Relaxed crystal structures

Co13Ni3 (Amm2), relaxed in r2SCAN:
{"group": "Amm2", "cell": {"a": 4.94, "b": 8.02, "c": 8.581}, "sites": [["Co", "2a", 0, 0, 0.0022], ["Co", "2a", 0, 0, 0.5021], ["Co", "2b", 0.5, 0, 0.5], ["Co", "4c", 0.2523, 0, 0.2487], ["Co", "4d", 0, 0.2508, 0.1675], ["Co", "4e", 0.5, 0.25, 0.1652], ["Co", "8f", 0.2498, 0.2501, 0.4162], ["Ni", "2b", 0.5, 0, 1], ["Ni", "4c", 0.2508, 0, 0.7508]]}

MnCu8 (I4/mmm), relaxed in r2SCAN:
{"group": "I4/mmm", "cell": {"a": 7.67, "c": 3.621}, "sites": [["Mn", "2a", 0, 0, 0], ["Cu", "8h", 0.3306, 0.3306, 0], ["Cu", "8i", 0.3358, 0, 0]]}

PuSn3 (Pm-3m), relaxed in r2SCAN:
{"group": "Pm-3m", "cell": {"a": 4.672}, "sites": [["Pu", "1a", 0, 0, 0], ["Sn", "3c", 0, 0.5, 0.5]]}
